Relaxed structures: SrScCuTe3

Films of SrScCuTe3 with (110) faces were cut to different thicknesses. Each has the bulk's composition, and bare surfaces. Indices refer to the conventional cell of the ordered crystal (Cmcm). The in-plane lattice was held at the bulk's, and all atoms relaxed.

SrScCuTe3 (Cmcm), relaxed in r2SCAN+rVV10:
{"group": "Cmcm", "cell": {"a": 4.238, "b": 14.265, "c": 10.916}, "sites": [["Cu", "4c", 0, 0.4686, 0.25], ["Sc", "4a", 0, 0, 0], ["Sr", "4c", 0, 0.2441, 0.75], ["Te", "4c", 0, 0.076, 0.25], ["Te", "8f", 0, 0.363, 0.0559]]}

The (110) surface of SrScCuTe3 (Cmcm), 4.0 Å film, relaxed in HSE06:
12
Lattice="10.9537 0 0 0 7.4909 0 0 0 16.7667" pbc="T T F"
Te 0.499 6.331 6.978
Te 4.978 6.331 6.978
Te 8.215 0.987 7.336
Cu 2.738 7.467 7.369
Sr 8.215 5.256 7.875
Sc 0 1.215 8.383
Sc 5.477 1.215 8.383
Sr 2.738 4.664 8.892
Te 2.738 1.442 9.431
Cu 8.215 2.454 9.398
Te 5.976 3.59 9.788
Te 10.455 3.59 9.788

The (110) surface of SrScCuTe3 (Cmcm), 4.0 Å film, relaxed in PBEsol:
12
Lattice="10.7975 0 0 0 7.3664 0 0 0 16.7667" pbc="T T F"
Te 0.518 6.191 6.981
Te 4.881 6.191 6.981
Te 8.098 1.012 7.234
Cu 2.699 7.324 7.506
Sr 8.098 5.188 7.836
Sc 0 1.195 8.383
Sc 5.399 1.195 8.383
Sr 2.699 4.568 8.931
Cu 8.098 2.431 9.261
Te 2.699 1.377 9.533
Te 5.917 3.564 9.786
Te 10.279 3.564 9.786

The (110) surface of SrScCuTe3 (Cmcm), 4.0 Å film, relaxed in r2SCAN:
12
Lattice="10.9917 0 0 0 7.5019 0 0 0 16.7667" pbc="T T F"
Te 0.532 6.339 6.97
Te 4.963 6.339 6.97
Te 8.244 1.006 7.291
Cu 2.748 7.448 7.469
Sr 8.244 5.279 7.853
Sc 0 1.217 8.383
Sc 5.496 1.217 8.383
Sr 2.748 4.656 8.914
Cu 8.244 2.487 9.298
Te 2.748 1.427 9.475
Te 6.028 3.596 9.797
Te 10.459 3.596 9.797

The (110) surface of SrScCuTe3 (Cmcm), 4.0 Å film, relaxed in r2SCAN+rVV10:
12
Lattice="10.9164 0 0 0 7.4398 0 0 0 16.7667" pbc="T T F"
Te 0.525 6.271 6.961
Te 4.933 6.271 6.961
Te 8.187 1.031 7.262
Cu 2.729 7.389 7.466
Sr 8.187 5.23 7.82
Sc 0 1.206 8.383
Sc 5.458 1.206 8.383
Sr 2.729 4.622 8.947
Cu 8.187 2.463 9.301
Te 2.729 1.381 9.505
Te 5.983 3.582 9.805
Te 10.391 3.582 9.805

The (110) surface of SrScCuTe3 (Cmcm), 8.0 Å film, relaxed in HSE06:
24
Lattice="10.9537 0 0 0 7.4909 0 0 0 20.7881" pbc="T T F"
Te 0.451 6.266 6.865
Te 5.026 6.266 6.865
Cu 2.738 7.341 6.867
Sr 8.215 5.094 7.412
Te 2.738 2.206 7.849
Te 8.215 0.48 8.61
Sc 0.153 0.966 8.57
Sc 5.324 0.966 8.57
Sr 2.738 5.138 9.283
Te 6.119 3.71 9.644
Te 10.311 3.71 9.644
Cu 2.738 1.3 10.271
Cu 8.215 2.345 10.517
Te 0.643 7.425 11.144
Te 4.834 7.425 11.144
Sr 8.215 5.997 11.505
Sc 5.63 2.678 12.218
Sc 10.8 2.678 12.218
Te 2.738 3.164 12.178
Te 8.215 1.439 12.939
Sr 2.738 6.041 13.376
Cu 8.215 3.794 13.921
Te 5.928 4.869 13.923
Te 10.503 4.869 13.923

The (110) surface of SrScCuTe3 (Cmcm), 8.0 Å film, relaxed in PBEsol:
24
Lattice="10.7975 0 0 0 7.3664 0 0 0 20.7881" pbc="T T F"
Te 0.49 6.087 6.946
Te 4.908 6.087 6.946
Cu 2.699 7.236 7.095
Sr 8.098 5.012 7.414
Te 2.699 2.24 7.856
Te 8.098 0.511 8.607
Sc 0.177 0.949 8.589
Sc 5.222 0.949 8.589
Sr 2.699 5.06 9.41
Te 6.058 3.667 9.643
Te 10.138 3.667 9.643
Cu 2.699 1.285 10.229
Cu 8.098 2.298 10.559
Te 0.659 7.283 11.145
Te 4.74 7.283 11.145
Sr 8.098 5.89 11.379
Sc 5.576 2.635 12.199
Sc 10.621 2.635 12.199
Te 2.699 3.073 12.181
Te 8.098 1.344 12.932
Sr 2.699 5.938 13.374
Cu 8.098 3.714 13.693
Te 5.889 4.863 13.842
Te 10.307 4.863 13.842

The (110) surface of SrScCuTe3 (Cmcm), 8.0 Å film, relaxed in r2SCAN:
24
Lattice="10.9917 0 0 0 7.5019 0 0 0 20.7881" pbc="T T F"
Te 0.487 6.272 6.854
Te 5.009 6.272 6.854
Cu 2.748 7.359 6.98
Sr 8.244 5.113 7.401
Te 2.748 2.216 7.865
Te 8.244 0.49 8.619
Sc 0.166 0.961 8.57
Sc 5.33 0.961 8.57
Sr 2.748 5.147 9.308
Te 6.168 3.718 9.645
Te 10.32 3.718 9.645
Cu 2.748 1.288 10.262
Cu 8.244 2.362 10.526
Te 0.672 7.434 11.143
Te 4.824 7.434 11.143
Sr 8.244 6.004 11.48
Sc 5.662 2.689 12.218
Sc 10.826 2.689 12.218
Te 2.748 3.16 12.169
Te 8.244 1.434 12.923
Sr 2.748 6.038 13.388
Cu 8.244 3.793 13.808
Te 5.983 4.88 13.934
Te 10.504 4.88 13.934

The (110) surface of SrScCuTe3 (Cmcm), 8.0 Å film, relaxed in r2SCAN+rVV10:
24
Lattice="10.9164 0 0 0 7.4398 0 0 0 20.7881" pbc="T T F"
Te 0.485 6.193 6.87
Te 4.973 6.193 6.87
Cu 2.729 7.298 7.003
Sr 8.187 5.049 7.397
Te 2.729 2.221 7.854
Te 8.187 0.496 8.607
Sc 0.165 0.96 8.563
Sc 5.293 0.96 8.563
Sr 2.729 5.109 9.342
Te 6.121 3.698 9.659
Te 10.253 3.698 9.659
Cu 2.729 1.287 10.247
Cu 8.187 2.332 10.541
Te 0.663 7.361 11.129
Te 4.795 7.361 11.129
Sr 8.187 5.95 11.446
Sc 5.624 2.659 12.225
Sc 10.751 2.659 12.225
Te 2.729 3.123 12.181
Te 8.187 1.398 12.934
Sr 2.729 6.01 13.391
Cu 8.187 3.761 13.785
Te 5.943 4.866 13.918
Te 10.432 4.866 13.918

The (110) surface of SrScCuTe3 (Cmcm), 12.1 Å film, relaxed in HSE06:
36
Lattice="10.9537 0 0 0 7.4909 0 0 0 24.8094" pbc="T T F"
Te 0.434 6.306 6.818
Te 5.042 6.306 6.818
Cu 2.738 7.372 6.788
Sr 8.215 4.966 7.449
Te 2.738 2.211 7.861
Te 8.215 0.469 8.472
Sc 0.145 1.011 8.528
Sc 5.332 1.011 8.528
Sr 2.738 5.224 9.151
Te 6.069 3.675 9.75
Te 10.361 3.675 9.75
Cu 2.738 1.365 10.336
Cu 8.215 2.299 10.382
Te 0.659 7.382 11.049
Te 4.818 7.382 11.049
Sr 8.215 5.965 11.288
Te 2.738 3.453 12.002
Sc 0 2.429 12.405
Sc 5.477 2.429 12.405
Te 8.215 1.406 12.808
Sr 2.738 6.385 13.522
Te 6.136 4.967 13.76
Te 10.295 4.967 13.76
Cu 2.738 2.56 14.427
Cu 8.215 3.494 14.474
Te 0.592 1.184 15.06
Te 4.884 1.184 15.06
Sr 8.215 7.126 15.658
Sc 5.622 3.848 16.281
Sc 10.809 3.848 16.281
Te 2.738 4.39 16.338
Te 8.215 2.648 16.948
Sr 2.738 7.384 17.361
Cu 8.215 4.978 18.021
Te 5.911 6.043 17.992
Te 10.519 6.043 17.992

The (110) surface of SrScCuTe3 (Cmcm), 12.1 Å film, relaxed in PBEsol:
36
Lattice="10.7975 0 0 0 7.3664 0 0 0 24.8094" pbc="T T F"
Te 0.46 6.152 6.906
Te 4.939 6.152 6.906
Cu 2.699 7.27 7.004
Sr 8.098 4.856 7.507
Te 2.699 2.225 7.931
Te 8.098 0.487 8.502
Sc 0.162 0.994 8.583
Sc 5.237 0.994 8.583
Sr 2.699 5.163 9.267
Te 5.988 3.643 9.781
Te 10.209 3.643 9.781
Cu 2.699 1.343 10.363
Cu 8.098 2.268 10.408
Te 0.667 7.231 11.083
Te 4.732 7.231 11.083
Sr 8.098 5.871 11.266
Te 2.699 3.39 12.017
Sc 0 2.389 12.405
Sc 5.399 2.389 12.405
Te 8.098 1.388 12.793
Sr 2.699 6.273 13.544
Te 6.065 4.913 13.726
Te 10.131 4.913 13.726
Cu 2.699 2.51 14.402
Cu 8.098 3.435 14.447
Te 0.589 1.135 15.028
Te 4.81 1.135 15.028
Sr 8.098 6.981 15.543
Sc 5.561 3.784 16.227
Sc 10.636 3.784 16.227
Te 2.699 4.291 16.308
Te 8.098 2.553 16.879
Sr 2.699 7.289 17.303
Cu 8.098 4.875 17.806
Te 5.859 5.993 17.904
Te 10.338 5.993 17.904

The (110) surface of SrScCuTe3 (Cmcm), 12.1 Å film, relaxed in r2SCAN:
36
Lattice="10.9917 0 0 0 7.5019 0 0 0 24.8094" pbc="T T F"
Te 0.472 6.317 6.801
Te 5.024 6.317 6.801
Cu 2.748 7.396 6.897
Sr 8.244 4.98 7.446
Te 2.748 2.223 7.882
Te 8.244 0.476 8.49
Sc 0.155 1.009 8.521
Sc 5.341 1.009 8.521
Sr 2.748 5.231 9.177
Te 6.115 3.683 9.748
Te 10.372 3.683 9.748
Cu 2.748 1.366 10.339
Cu 8.244 2.317 10.385
Te 0.686 7.398 11.043
Te 4.81 7.398 11.043
Sr 8.244 5.975 11.285
Te 2.748 3.44 12.014
Sc 0 2.433 12.405
Sc 5.496 2.433 12.405
Te 8.244 1.426 12.795
Sr 2.748 6.393 13.524
Te 6.182 4.97 13.767
Te 10.306 4.97 13.767
Cu 2.748 2.549 14.424
Cu 8.244 3.501 14.47
Te 0.619 1.183 15.062
Te 4.876 1.183 15.062
Sr 8.244 7.137 15.633
Sc 5.651 3.857 16.288
Sc 10.836 3.857 16.288
Te 2.748 4.39 16.319
Te 8.244 2.643 16.927
Sr 2.748 7.388 17.364
Cu 8.244 4.972 17.913
Te 5.968 6.051 18.008
Te 10.52 6.051 18.008

The (110) surface of SrScCuTe3 (Cmcm), 12.1 Å film, relaxed in r2SCAN+rVV10:
36
Lattice="10.9164 0 0 0 7.4398 0 0 0 24.8094" pbc="T T F"
Te 0.465 6.239 6.824
Te 4.993 6.239 6.824
Cu 2.729 7.331 6.919
Sr 8.187 4.917 7.451
Te 2.729 2.219 7.888
Te 8.187 0.481 8.493
Sc 0.154 1.003 8.531
Sc 5.304 1.003 8.531
Sr 2.729 5.195 9.208
Te 6.064 3.666 9.761
Te 10.311 3.666 9.761
Cu 2.729 1.355 10.342
Cu 8.187 2.302 10.396
Te 0.676 7.323 11.048
Te 4.782 7.323 11.048
Sr 8.187 5.924 11.279
Te 2.729 3.417 12.015
Sc 0 2.413 12.405
Sc 5.458 2.413 12.405
Te 8.187 1.409 12.794
Sr 2.729 6.342 13.531
Te 6.134 4.943 13.761
Te 10.24 4.943 13.761
Cu 2.729 2.524 14.413
Cu 8.187 3.471 14.468
Te 0.606 1.159 15.048
Te 4.853 1.159 15.048
Sr 8.187 7.071 15.602
Sc 5.612 3.823 16.279
Sc 10.762 3.823 16.279
Te 2.729 4.345 16.316
Te 8.187 2.607 16.921
Sr 2.729 7.349 17.358
Cu 8.187 4.935 17.89
Te 5.924 6.027 17.985
Te 10.451 6.027 17.985
